Relaxed structures from a DFT study of W on Rh's site at the 1/2⟨110⟩ edge dislocation in Rh (Fm-3m)

They can include metastable forms and reference structures, such as a clean host or a free molecule. Learned potentials proposed many of the starting structures, and made any amorphous part.

The defect in the dipole's cell (Rh743W), relaxed in PBEsol with the first 506 atoms held:
744
Lattice="41.6992 0 0 0.0692 26.1953 2.3156 0 0 9.2623" pbc="T T T"
Rh 36.153 1.019 0.745
Rh 38.925 1.153 0.724
Rh 0.006 1.285 0.7
Rh 11.214 1.309 0.691
Rh 2.791 1.379 0.671
Rh 5.601 1.407 0.656
Rh 8.422 1.389 0.664
Rh 22.491 7.32 0.716
Rh 25.157 7.276 0.715
Rh 27.825 7.275 0.715
Rh 30.493 7.317 0.715
Rh 19.832 7.403 0.717
Rh 33.156 7.396 0.716
Rh 17.188 7.516 0.725
Rh 35.806 7.503 0.72
Rh 38.43 7.634 0.739
Rh 33.389 0.894 0.767
Rh 14.578 7.658 0.751
Rh 12.017 7.824 0.811
Rh 41.007 7.792 0.788
Rh 1.848 7.905 0.868
Rh 4.384 7.889 0.949
Rh 9.481 7.899 0.9
Rh 6.939 7.875 0.963
Rh 7.033 3.547 1.344
Rh 12.718 3.399 1.441
Rh 1.308 3.503 1.411
Rh 9.903 3.521 1.391
Rh 4.162 3.551 1.354
Rh 29.216 2.93 1.529
Rh 31.953 3.004 1.519
Rh 34.696 3.109 1.502
Rh 37.447 3.234 1.481
Rh 15.493 3.253 1.474
Rh 40.213 3.371 1.452
Rh 21.224 9.548 1.485
Rh 23.859 9.484 1.477
Rh 26.498 9.463 1.474
Rh 29.138 9.481 1.477
Rh 31.776 9.541 1.483
Rh 18.597 9.649 1.496
Rh 34.407 9.638 1.492
Rh 15.987 9.783 1.515
Rh 37.022 9.764 1.509
Rh 13.395 9.936 1.548
Rh 39.62 9.91 1.537
Rh 34.248 16.243 1.51
Rh 36.844 16.389 1.54
Rh 0.509 10.043 1.577
Rh 3.093 10.103 1.615
Rh 5.663 10.103 1.632
Rh 8.229 10.099 1.623
Rh 10.809 10.058 1.59
Rh 39.457 16.518 1.558
Rh 0.388 16.619 1.567
Rh 10.941 16.633 1.568
Rh 3.026 16.684 1.574
Rh 5.665 16.708 1.577
Rh 8.304 16.691 1.575
Rh 5.607 5.671 1.94
Rh 2.731 5.662 2.002
Rh 8.459 5.662 1.965
Rh 11.401 5.601 2.108
Rh 16.992 5.339 2.244
Rh 35.967 5.327 2.25
Rh 14.24 5.472 2.208
Rh 38.702 5.452 2.223
Rh 41.498 5.583 2.156
Rh 30.432 11.698 2.241
Rh 7.062 25.436 2.25
Rh 22.426 5.138 2.272
Rh 25.132 5.09 2.277
Rh 27.836 5.09 2.277
Rh 30.541 5.136 2.273
Rh 19.714 5.225 2.262
Rh 33.25 5.219 2.264
Rh 33.052 11.78 2.257
Rh 35.662 11.901 2.276
Rh 38.263 12.043 2.299
Rh 14.754 12.065 2.305
Rh 12.157 12.201 2.336
Rh 40.862 12.181 2.328
Rh 32.866 18.359 2.256
Rh 35.438 18.519 2.309
Rh 38.056 18.652 2.33
Rh 1.667 18.846 2.336
Rh 40.704 18.763 2.335
Rh 4.334 18.893 2.336
Rh 7.002 18.897 2.336
Rh 9.669 18.858 2.336
Rh 34.92 25 2.33
Rh 37.693 25.135 2.309
Rh 12.598 25.284 2.283
Rh 40.458 25.262 2.287
Rh 1.52 25.368 2.266
Rh 4.286 25.429 2.251
Rh 9.834 25.385 2.261
Rh 1.765 12.274 2.36
Rh 4.365 12.309 2.383
Rh 6.959 12.308 2.386
Rh 9.555 12.281 2.368
Rh 32.139 24.871 2.355
Rh 37.538 1.086 3.05
Rh 12.607 1.247 3.021
Rh 40.314 1.221 3.028
Rh 1.398 1.339 3
Rh 4.191 1.401 2.976
Rh 7.014 1.404 2.972
Rh 9.82 1.358 2.991
Rh 23.824 7.293 3.031
Rh 26.491 7.27 3.03
Rh 29.16 7.291 3.031
Rh 21.16 7.357 3.032
Rh 31.826 7.352 3.031
Rh 34.484 7.447 3.033
Rh 18.507 7.456 3.035
Rh 15.878 7.583 3.05
Rh 37.122 7.566 3.042
Rh 31.704 13.924 3.019
Rh 34.305 14.039 3.05
Rh 32.009 0.839 3.093
Rh 34.77 0.955 3.071
Rh 13.291 7.742 3.093
Rh 39.725 7.71 3.074
Rh 0.58 7.864 3.14
Rh 36.904 14.182 3.078
Rh 13.514 14.338 3.102
Rh 39.507 14.319 3.099
Rh 0.423 14.427 3.116
Rh 10.9 14.44 3.12
Rh 3.044 14.491 3.131
Rh 5.663 14.512 3.139
Rh 8.281 14.496 3.134
Rh 36.52 20.767 3.131
Rh 39.245 20.887 3.111
Rh 0.26 20.987 3.099
Rh 11.084 21.003 3.098
Rh 2.967 21.057 3.092
Rh 5.671 21.086 3.089
Rh 8.376 21.067 3.091
Rh 3.115 7.908 3.229
Rh 10.748 7.88 3.169
Rh 33.753 20.635 3.176
Rh 5.66 7.875 3.282
Rh 8.213 7.888 3.255
Rh 2.727 3.541 3.696
Rh 5.598 3.55 3.658
Rh 8.47 3.543 3.677
Rh 11.318 3.47 3.736
Rh 30.584 2.962 3.841
Rh 33.324 3.054 3.827
Rh 36.07 3.17 3.808
Rh 14.108 3.325 3.774
Rh 38.828 3.302 3.783
Rh 41.604 3.441 3.75
Rh 22.541 9.511 3.796
Rh 25.179 9.468 3.791
Rh 27.818 9.467 3.79
Rh 30.457 9.506 3.795
Rh 19.909 9.594 3.805
Rh 33.093 9.586 3.803
Rh 17.29 9.713 3.82
Rh 35.717 9.698 3.815
Rh 38.323 9.835 3.837
Rh 14.689 9.859 3.846
Rh 32.954 16.171 3.806
Rh 35.545 16.317 3.842
Rh 1.567 23.199 3.843
Rh 9.782 23.215 3.841
Rh 4.304 23.256 3.836
Rh 7.043 23.263 3.835
Rh 12.102 10.006 3.884
Rh 40.914 9.983 3.872
Rh 1.802 10.084 3.913
Rh 4.38 10.106 3.942
Rh 6.945 10.101 3.946
Rh 9.517 10.087 3.924
Rh 38.149 16.457 3.866
Rh 12.256 16.589 3.879
Rh 40.77 16.573 3.879
Rh 1.706 16.656 3.886
Rh 4.346 16.701 3.892
Rh 6.985 16.704 3.892
Rh 9.623 16.667 3.887
Rh 35.018 22.852 3.903
Rh 37.778 22.985 3.877
Rh 40.526 23.104 3.858
Rh 9.921 5.642 4.338
Rh 4.181 5.672 4.271
Rh 7.027 5.668 4.258
Rh 1.252 5.631 4.398
Rh 15.623 5.404 4.545
Rh 12.839 5.542 4.488
Rh 40.089 5.519 4.515
Rh 23.779 5.109 4.591
Rh 26.484 5.084 4.593
Rh 29.188 5.107 4.591
Rh 21.071 5.178 4.583
Rh 31.895 5.173 4.585
Rh 18.355 5.279 4.57
Rh 34.607 5.27 4.573
Rh 37.33 5.388 4.554
Rh 29.122 11.675 4.55
Rh 31.743 11.733 4.564
Rh 34.359 11.836 4.581
Rh 36.964 11.971 4.602
Rh 13.456 12.138 4.636
Rh 39.562 12.115 4.629
Rh 34.145 18.441 4.602
Rh 36.742 18.589 4.638
Rh 39.378 18.711 4.65
Rh 36.308 25.068 4.635
Rh 39.076 25.2 4.614
Rh 0.14 25.319 4.592
Rh 11.216 25.34 4.587
Rh 2.901 25.405 4.573
Rh 5.673 25.44 4.565
Rh 8.449 25.417 4.569
Rh 0.464 12.235 4.659
Rh 10.856 12.248 4.668
Rh 3.066 12.298 4.689
Rh 5.662 12.311 4.703
Rh 8.256 12.3 4.695
Rh 0.334 18.808 4.651
Rh 11.001 18.823 4.651
Rh 3 18.874 4.652
Rh 5.669 18.9 4.652
Rh 8.336 18.883 4.652
Rh 33.53 24.933 4.658
Rh 0.006 1.285 5.331
Rh 11.214 1.309 5.322
Rh 2.791 1.379 5.302
Rh 5.601 1.407 5.287
Rh 8.422 1.389 5.295
Rh 22.491 7.32 5.347
Rh 25.157 7.276 5.346
Rh 27.825 7.275 5.346
Rh 30.493 7.317 5.347
Rh 19.832 7.403 5.348
Rh 33.156 7.396 5.347
Rh 33.389 0.894 5.398
Rh 36.153 1.019 5.376
Rh 38.925 1.153 5.355
Rh 17.188 7.516 5.356
Rh 35.806 7.503 5.351
Rh 38.43 7.634 5.37
Rh 14.578 7.658 5.382
Rh 12.017 7.824 5.443
Rh 41.007 7.792 5.419
Rh 33.005 13.975 5.351
Rh 35.604 14.11 5.38
Rh 38.204 14.253 5.405
Rh 12.208 14.394 5.427
Rh 40.813 14.378 5.423
Rh 1.733 14.465 5.44
Rh 9.59 14.474 5.443
Rh 37.885 20.829 5.435
Rh 40.603 20.94 5.42
Rh 1.614 21.026 5.41
Rh 9.729 21.04 5.409
Rh 4.32 21.077 5.406
Rh 7.023 21.083 5.405
Rh 1.848 7.905 5.5
Rh 9.481 7.899 5.531
Rh 4.354 14.506 5.452
Rh 6.972 14.509 5.454
Rh 35.145 20.702 5.464
Rh 4.384 7.889 5.58
Rh 6.939 7.875 5.594
Rh 1.308 3.503 6.042
Rh 7.033 3.547 5.975
Rh 9.903 3.521 6.022
Rh 4.162 3.551 5.985
Rh 34.696 3.109 6.133
Rh 37.447 3.234 6.112
Rh 15.493 3.252 6.105
Rh 12.718 3.399 6.072
Rh 40.213 3.371 6.083
Rh 21.224 9.548 6.116
Rh 23.859 9.484 6.108
Rh 26.498 9.463 6.105
Rh 29.138 9.481 6.108
Rh 31.776 9.541 6.114
Rh 18.597 9.649 6.127
Rh 34.407 9.638 6.123
Rh 15.987 9.783 6.147
Rh 37.022 9.764 6.14
Rh 34.248 16.243 6.141
Rh 5.673 23.266 6.15
Rh 29.216 2.93 6.161
Rh 31.953 3.004 6.15
Rh 13.395 9.936 6.179
Rh 39.62 9.91 6.169
Rh 0.509 10.043 6.208
Rh 3.093 10.103 6.246
Rh 10.809 10.058 6.221
Rh 36.844 16.389 6.171
Rh 39.457 16.518 6.189
Rh 0.388 16.619 6.198
Rh 10.941 16.633 6.199
Rh 3.026 16.684 6.205
Rh 5.665 16.708 6.208
Rh 8.304 16.691 6.206
Rh 33.633 22.782 6.235
Rh 36.4 22.92 6.205
Rh 39.153 23.047 6.183
Rh 0.198 23.155 6.166
Rh 2.935 23.233 6.154
Rh 8.413 23.245 6.153
Rh 11.152 23.174 6.163
Rh 5.663 10.103 6.263
Rh 8.229 10.099 6.254
Rh 2.731 5.662 6.633
Rh 5.607 5.671 6.571
Rh 8.459 5.662 6.597
Rh 11.401 5.601 6.739
Rh 14.24 5.472 6.839
Rh 41.498 5.583 6.787
Rh 22.426 5.138 6.903
Rh 25.132 5.09 6.908
Rh 27.836 5.09 6.908
Rh 30.541 5.136 6.904
Rh 19.714 5.225 6.893
Rh 33.25 5.219 6.895
Rh 16.992 5.339 6.875
Rh 35.967 5.327 6.881
Rh 38.702 5.452 6.854
Rh 30.432 11.698 6.872
Rh 33.052 11.78 6.888
Rh 35.662 11.901 6.907
Rh 38.263 12.043 6.93
Rh 14.754 12.065 6.936
Rh 32.866 18.359 6.887
Rh 35.438 18.519 6.94
Rh 37.693 25.135 6.94
Rh 12.598 25.284 6.914
Rh 40.458 25.262 6.919
Rh 1.52 25.368 6.897
Rh 4.286 25.429 6.883
Rh 7.062 25.436 6.881
Rh 9.834 25.385 6.892
Rh 12.157 12.201 6.967
Rh 40.862 12.181 6.959
Rh 1.765 12.274 6.991
Rh 4.365 12.309 7.014
Rh 6.959 12.308 7.017
Rh 9.555 12.281 6.999
Rh 38.056 18.652 6.961
Rh 1.667 18.846 6.967
Rh 40.704 18.763 6.967
Rh 4.334 18.893 6.967
Rh 7.002 18.897 6.967
Rh 9.669 18.858 6.967
Rh 32.139 24.871 6.986
Rh 34.92 25 6.961
Rh 1.398 1.339 7.631
Rh 4.191 1.401 7.607
Rh 7.014 1.404 7.603
Rh 9.82 1.358 7.622
Rh 31.704 13.924 7.65
Rh 32.009 0.839 7.724
Rh 34.77 0.955 7.702
Rh 37.538 1.086 7.681
Rh 12.607 1.247 7.652
Rh 40.314 1.221 7.659
Rh 23.824 7.293 7.662
Rh 26.491 7.27 7.661
Rh 29.16 7.291 7.662
Rh 21.16 7.357 7.663
Rh 31.826 7.352 7.662
Rh 34.484 7.447 7.663
Rh 18.507 7.456 7.666
Rh 15.878 7.583 7.681
Rh 37.122 7.566 7.673
Rh 13.291 7.742 7.723
Rh 39.725 7.71 7.705
Rh 34.305 14.039 7.682
Rh 36.904 14.182 7.709
Rh 13.514 14.338 7.733
Rh 39.507 14.319 7.73
Rh 0.423 14.427 7.747
Rh 39.245 20.887 7.742
Rh 0.26 20.987 7.73
Rh 11.084 21.003 7.729
Rh 2.967 21.057 7.723
Rh 5.671 21.086 7.721
Rh 8.376 21.067 7.722
Rh 0.58 7.864 7.771
Rh 10.748 7.88 7.8
Rh 10.9 14.44 7.751
Rh 3.044 14.491 7.762
Rh 5.663 14.512 7.77
Rh 8.281 14.496 7.765
Rh 33.753 20.635 7.808
Rh 36.52 20.767 7.763
Rh 3.115 7.909 7.86
Rh 5.66 7.875 7.913
Rh 8.213 7.888 7.885
Rh 2.727 3.541 8.327
Rh 5.598 3.55 8.288
Rh 8.47 3.543 8.308
Rh 36.07 3.17 8.439
Rh 14.108 3.325 8.405
Rh 38.828 3.302 8.414
Rh 41.604 3.441 8.381
Rh 11.318 3.469 8.366
Rh 22.541 9.511 8.427
Rh 25.179 9.468 8.421
Rh 27.818 9.467 8.421
Rh 30.457 9.506 8.426
Rh 19.909 9.594 8.436
Rh 33.093 9.586 8.434
Rh 35.717 9.698 8.446
Rh 32.954 16.171 8.437
Rh 30.584 2.962 8.472
Rh 33.324 3.054 8.457
Rh 17.29 9.713 8.451
Rh 38.323 9.835 8.468
Rh 14.689 9.859 8.477
Rh 12.102 10.006 8.515
Rh 40.914 9.983 8.503
Rh 1.802 10.084 8.544
Rh 35.545 16.317 8.473
Rh 38.149 16.457 8.497
Rh 12.256 16.589 8.51
Rh 40.77 16.573 8.51
Rh 1.706 16.656 8.517
Rh 4.346 16.701 8.523
Rh 6.985 16.704 8.523
Rh 9.623 16.667 8.518
Rh 35.018 22.852 8.534
Rh 37.778 22.985 8.508
Rh 40.526 23.104 8.489
Rh 1.567 23.199 8.474
Rh 9.782 23.215 8.472
Rh 4.304 23.256 8.467
Rh 7.043 23.263 8.466
Rh 4.38 10.106 8.573
Rh 6.945 10.101 8.577
Rh 9.517 10.087 8.555
Rh 4.181 5.672 8.902
Rh 7.027 5.668 8.889
Rh 1.251 5.631 9.029
Rh 9.921 5.642 8.969
Rh 12.839 5.542 9.119
Rh 40.089 5.519 9.145
Rh 23.779 5.109 9.221
Rh 26.484 5.084 9.224
Rh 29.188 5.107 9.222
Rh 21.071 5.178 9.214
Rh 31.895 5.173 9.216
Rh 18.355 5.279 9.201
Rh 34.607 5.27 9.204
Rh 15.623 5.404 9.176
Rh 37.33 5.388 9.185
Rh 29.122 11.675 9.181
Rh 31.743 11.733 9.195
Rh 34.359 11.836 9.212
Rh 36.964 11.971 9.233
Rh 34.145 18.441 9.233
Rh 39.076 25.2 9.245
Rh 0.14 25.319 9.223
Rh 11.216 25.34 9.218
Rh 2.901 25.405 9.204
Rh 5.673 25.44 9.196
Rh 8.449 25.417 9.2
Rh 13.456 12.138 9.266
Rh 39.562 12.115 9.259
Rh 0.464 12.235 9.29
Rh 10.856 12.248 9.299
Rh 3.066 12.298 9.32
Rh 5.662 12.311 9.334
Rh 8.256 12.3 9.326
Rh 36.742 18.589 9.269
Rh 39.378 18.711 9.28
Rh 0.334 18.808 9.282
Rh 11.001 18.823 9.282
Rh 3 18.874 9.282
Rh 5.669 18.9 9.283
Rh 8.336 18.883 9.282
Rh 33.53 24.933 9.288
Rh 36.308 25.068 9.266
Rh 33.005 13.975 9.982
Rh 35.604 14.11 10.011
Rh 38.204 14.253 10.035
Rh 1.614 21.026 10.041
Rh 9.729 21.04 10.04
Rh 4.32 21.078 10.036
Rh 7.023 21.083 10.036
Rh 12.208 14.394 10.057
Rh 40.813 14.378 10.054
Rh 1.733 14.465 10.071
Rh 4.354 14.506 10.083
Rh 6.972 14.509 10.085
Rh 9.59 14.474 10.074
Rh 35.145 20.702 10.095
Rh 37.885 20.829 10.066
Rh 40.603 20.94 10.051
Rh 36.4 22.92 10.836
Rh 39.153 23.047 10.813
Rh 0.198 23.155 10.796
Rh 2.935 23.233 10.785
Rh 8.413 23.245 10.784
Rh 11.152 23.174 10.794
Rh 5.673 23.266 10.781
Rh 33.633 22.782 10.866
Rh 16.782 1.031 0.743
Rh 14.002 1.175 0.719
Rh 25.089 0.743 0.802
Rh 27.866 0.74 0.802
Rh 22.318 0.793 0.79
Rh 30.632 0.794 0.789
Rh 19.554 0.899 0.767
Rh 23.941 16.059 1.426
Rh 29.076 16.066 1.43
Rh 23.739 2.933 1.53
Rh 26.48 2.908 1.533
Rh 21 3.007 1.52
Rh 18.253 3.119 1.5
Rh 21.356 16.119 1.464
Rh 31.66 16.115 1.469
Rh 18.768 16.243 1.503
Rh 16.176 16.402 1.536
Rh 13.567 16.535 1.556
Rh 22.674 18.305 2.123
Rh 25.225 18.29 2.081
Rh 27.787 18.283 2.094
Rh 22.576 11.704 2.239
Rh 25.194 11.664 2.228
Rh 27.812 11.664 2.229
Rh 20.138 18.347 2.241
Rh 30.327 18.26 2.172
Rh 19.958 11.787 2.256
Rh 17.35 11.913 2.277
Rh 17.582 18.528 2.303
Rh 14.971 18.668 2.327
Rh 12.327 18.78 2.334
Rh 18.157 25.004 2.333
Rh 15.371 25.151 2.308
Rh 23.731 24.791 2.391
Rh 26.549 24.769 2.399
Rh 29.361 24.788 2.386
Rh 20.943 24.868 2.363
Rh 15.392 1.103 3.047
Rh 21.31 13.933 3.014
Rh 23.91 13.877 2.988
Rh 26.504 13.862 2.978
Rh 29.101 13.87 2.99
Rh 18.709 14.042 3.047
Rh 26.482 0.738 3.122
Rh 20.935 0.843 3.095
Rh 23.703 0.762 3.112
Rh 29.252 0.76 3.113
Rh 18.167 0.964 3.072
Rh 16.115 14.198 3.078
Rh 16.519 20.779 3.135
Rh 13.799 20.906 3.111
Rh 19.349 20.638 3.204
Rh 30.883 20.531 3.3
W 22.272 20.526 3.359
Rh 25.1 20.51 3.417
Rh 27.991 20.499 3.412
Rh 25.218 16.081 3.731
Rh 27.788 16.066 3.735
Rh 25.11 2.914 3.848
Rh 27.847 2.909 3.847
Rh 22.37 2.963 3.844
Rh 19.627 3.06 3.826
Rh 16.878 3.179 3.803
Rh 22.647 16.098 3.757
Rh 30.366 16.08 3.764
Rh 20.064 16.168 3.798
Rh 17.475 16.326 3.837
Rh 14.874 16.473 3.864
Rh 20.868 22.688 3.945
Rh 32.242 22.715 3.938
Rh 18.052 22.852 3.906
Rh 15.279 23.002 3.878
Rh 12.525 23.124 3.856
Rh 23.65 22.625 4.002
Rh 26.547 22.619 4.025
Rh 29.422 22.629 3.994
Rh 23.946 18.314 4.413
Rh 26.506 18.302 4.387
Rh 29.057 18.263 4.443
Rh 23.885 11.68 4.548
Rh 26.503 11.66 4.542
Rh 21.4 18.303 4.511
Rh 31.594 18.293 4.532
Rh 21.266 11.74 4.563
Rh 18.652 11.844 4.582
Rh 16.051 11.987 4.606
Rh 18.865 18.436 4.588
Rh 16.281 18.603 4.632
Rh 13.652 18.728 4.647
Rh 16.761 25.078 4.635
Rh 13.983 25.221 4.611
Rh 22.332 24.83 4.696
Rh 25.168 24.795 4.719
Rh 27.959 24.769 4.709
Rh 30.752 24.823 4.687
Rh 19.528 24.953 4.665
Rh 22.612 13.897 5.313
Rh 25.208 13.868 5.295
Rh 27.801 13.862 5.296
Rh 30.402 13.89 5.319
Rh 20.009 13.977 5.347
Rh 25.09 0.743 5.435
Rh 27.868 0.74 5.435
Rh 22.318 0.796 5.421
Rh 30.632 0.794 5.42
Rh 19.552 0.899 5.4
Rh 16.781 1.031 5.377
Rh 14.001 1.175 5.35
Rh 17.413 14.12 5.379
Rh 14.815 14.271 5.406
Rh 15.16 20.847 5.439
Rh 12.441 20.959 5.42
Rh 32.34 20.574 5.539
Rh 17.915 20.709 5.467
Rh 20.806 20.584 5.572
Rh 23.657 20.528 5.703
Rh 26.542 20.503 5.732
Rh 29.41 20.505 5.693
Rh 26.503 16.072 6.045
Rh 18.253 3.118 6.132
Rh 21.357 16.104 6.102
Rh 23.935 16.083 6.055
Rh 29.075 16.067 6.062
Rh 31.66 16.115 6.1
Rh 18.772 16.246 6.134
Rh 23.74 2.933 6.162
Rh 26.48 2.907 6.165
Rh 20.999 3.008 6.15
Rh 16.178 16.403 6.168
Rh 13.567 16.535 6.188
Rh 19.441 22.779 6.236
Rh 16.665 22.93 6.207
Rh 13.9 23.067 6.182
Rh 25.117 22.628 6.336
Rh 27.978 22.62 6.331
Rh 22.255 22.678 6.315
Rh 30.838 22.657 6.279
Rh 25.224 18.309 6.705
Rh 27.784 18.288 6.721
Rh 22.679 18.273 6.778
Rh 30.326 18.261 6.802
Rh 22.576 11.704 6.87
Rh 25.194 11.665 6.858
Rh 27.811 11.663 6.86
Rh 19.958 11.786 6.888
Rh 17.35 11.913 6.908
Rh 20.145 18.362 6.864
Rh 17.585 18.528 6.932
Rh 15.371 25.151 6.938
Rh 14.972 18.669 6.958
Rh 12.329 18.78 6.965
Rh 23.738 24.792 7.015
Rh 26.55 24.768 7.032
Rh 29.358 24.786 7.015
Rh 20.932 24.873 6.99
Rh 18.152 25.005 6.966
Rh 21.31 13.928 7.647
Rh 23.911 13.878 7.617
Rh 26.505 13.863 7.607
Rh 29.101 13.87 7.621
Rh 20.935 0.842 7.727
Rh 23.702 0.763 7.746
Rh 29.251 0.761 7.745
Rh 18.17 0.961 7.703
Rh 15.393 1.103 7.679
Rh 18.71 14.045 7.678
Rh 16.115 14.198 7.709
Rh 13.799 20.906 7.743
Rh 26.479 0.735 7.751
Rh 19.282 20.633 7.822
Rh 16.53 20.782 7.768
Rh 30.881 20.531 7.933
Rh 22.253 20.533 7.982
Rh 27.963 20.499 8.048
Rh 25.166 20.506 8.057
Rh 16.876 3.182 8.435
Rh 22.65 16.089 8.392
Rh 25.222 16.077 8.364
Rh 27.788 16.067 8.365
Rh 30.367 16.08 8.394
Rh 20.063 16.174 8.431
Rh 25.11 2.913 8.479
Rh 27.849 2.913 8.479
Rh 22.37 2.965 8.473
Rh 19.628 3.059 8.457
Rh 17.475 16.325 8.468
Rh 14.875 16.474 8.495
Rh 18.049 22.858 8.543
Rh 15.279 23.001 8.509
Rh 12.525 23.124 8.487
Rh 23.689 22.633 8.64
Rh 29.415 22.627 8.624
Rh 20.835 22.699 8.583
Rh 32.242 22.714 8.569
Rh 26.553 22.631 8.663
Rh 23.953 18.292 9.049
Rh 26.508 18.301 9.023
Rh 21.41 18.294 9.133
Rh 29.058 18.263 9.073
Rh 21.266 11.74 9.193
Rh 23.885 11.679 9.178
Rh 26.502 11.662 9.173
Rh 18.652 11.846 9.213
Rh 16.05 11.987 9.236
Rh 31.594 18.294 9.163
Rh 18.871 18.439 9.222
Rh 13.984 25.22 9.242
Rh 16.285 18.603 9.265
Rh 13.654 18.728 9.279
Rh 22.334 24.837 9.308
Rh 25.135 24.775 9.346
Rh 27.962 24.773 9.343
Rh 30.75 24.822 9.317
Rh 19.551 24.932 9.295
Rh 16.759 25.08 9.268
Rh 22.61 13.894 9.946
Rh 25.209 13.865 9.925
Rh 27.802 13.862 9.927
Rh 30.402 13.89 9.95
Rh 20.008 13.978 9.978
Rh 17.412 14.119 10.01
Rh 14.815 14.271 10.037
Rh 17.926 20.709 10.113
Rh 15.162 20.846 10.068
Rh 12.441 20.959 10.05
Rh 20.794 20.57 10.231
Rh 32.341 20.574 10.17
Rh 29.411 20.505 10.32
Rh 23.692 20.515 10.357
Rh 26.549 20.5 10.384
Rh 26.506 16.072 10.678
Rh 16.663 22.93 10.841
Rh 13.9 23.066 10.813
Rh 22.258 22.641 10.939
Rh 30.838 22.657 10.908
Rh 19.444 22.776 10.875
Rh 25.122 22.633 10.973
Rh 27.984 22.622 10.968
